Relaxed point defects in Co2Al5 (P63/mmc)

Each is one defect in a periodic cell, named by the atoms that it adds and removes. Nearby atoms may have rearranged, and its site needn't be the most stable one. Unless it was free, the lattice is the bulk crystal's, which may come from another functional.

One interstitial As atom (Al60AsCo24), relaxed in r2SCAN with the lattice free:
85
Lattice="3.8002 -6.6423 -7.5065 -7.6852 -0.0107 -7.5404 3.8351 6.6815 -7.5234" pbc="T T T"
Al 0.049 -0.036 -18.881
Al -1.879 1.086 -17.845
Al -2.342 -3.171 -16.938
Co -1.474 -0.985 -16.931
Co 1.426 -0.84 -16.95
Al 3.794 -0.373 -16.903
Co 0.116 1.755 -16.926
Al -1.487 3.589 -16.87
Al -0.079 -2.592 -15.511
Al 2.18 1.293 -15.492
Al -2.409 1.383 -15.345
Al -0.087 0.017 -15.084
Al -3.838 -4.108 -14.598
Al 2.099 -1.351 -14.625
Al -2.286 -1.286 -14.593
Al 5.433 -1.297 -14.598
Al -0.039 2.586 -14.591
Al -1.628 5.387 -14.599
Al 3.682 0.235 -13.366
Co -2.402 -5.811 -13.181
Al -1.606 -3.534 -13.171
Al 1.49 -3.527 -13.153
Co -3.881 -2.234 -13.181
Co 3.786 -2.18 -13.171
Co -0.065 -1.693 -13.182
Co 1.322 0.83 -13.201
Co -1.525 0.86 -13.181
Al -2.279 3.165 -13.166
Al 2.209 3.188 -13.22
Co -0.009 4.469 -13.195
Co -3.86 4.955 -13.21
Al -3.878 0.42 -13.142
Co 6.114 0.909 -13.096
Al -3.871 -4.104 -11.759
Al -5.481 -1.258 -11.777
Al -2.285 -1.297 -11.752
Al 2.155 -1.29 -11.758
As 4.249 1.995 -11.809
Al -0.02 2.58 -11.787
Al 1.608 5.417 -11.783
Al 3.776 -4.026 -11.738
Al 5.423 -1.255 -11.749
Al -1.558 5.362 -11.738
Al -0.086 -0.013 -11.323
Al -5.466 1.286 -10.861
Al -2.267 1.308 -10.856
Al -3.848 4.053 -10.866
Al -1.619 -5.355 -10.833
Al 1.541 -5.339 -10.824
Al -0.032 -2.57 -10.828
Al 2.037 1.224 -10.744
Al 3.814 4.304 -10.74
Co 3.852 2.233 -9.529
Co 3.776 -4.963 -9.392
Co -0.039 -4.414 -9.385
Al -2.255 -3.085 -9.374
Al 2.233 -3.111 -9.381
Co -6.231 -0.861 -9.433
Co -1.484 -0.816 -9.425
Co 1.447 -0.813 -9.419
Al -3.853 -0.409 -9.428
Co -0.039 1.712 -9.422
Co -3.867 2.205 -9.432
Al -1.593 3.535 -9.429
Al 1.523 3.579 -9.443
Co 2.359 5.86 -9.405
Al 3.827 -0.474 -9.342
Al 1.566 -5.357 -7.956
Al -0.009 -2.522 -7.978
Al -5.459 1.254 -8.012
Al -2.258 1.307 -8.001
Al 2.232 1.36 -8.005
Al 3.845 4.078 -8.001
Al -0.019 0.054 -7.547
Al 3.827 6.67 -7.512
Al -2.236 -1.245 -7.076
Al 2.242 -1.154 -7.087
Al -0.025 2.615 -7.09
Al 1.649 -3.325 -5.852
Co -0.032 -1.565 -5.675
Al -3.848 0.416 -5.669
Co -1.486 0.884 -5.662
Co 1.448 0.896 -5.669
Al 2.255 3.142 -5.653
Al -0.019 0.076 -3.799
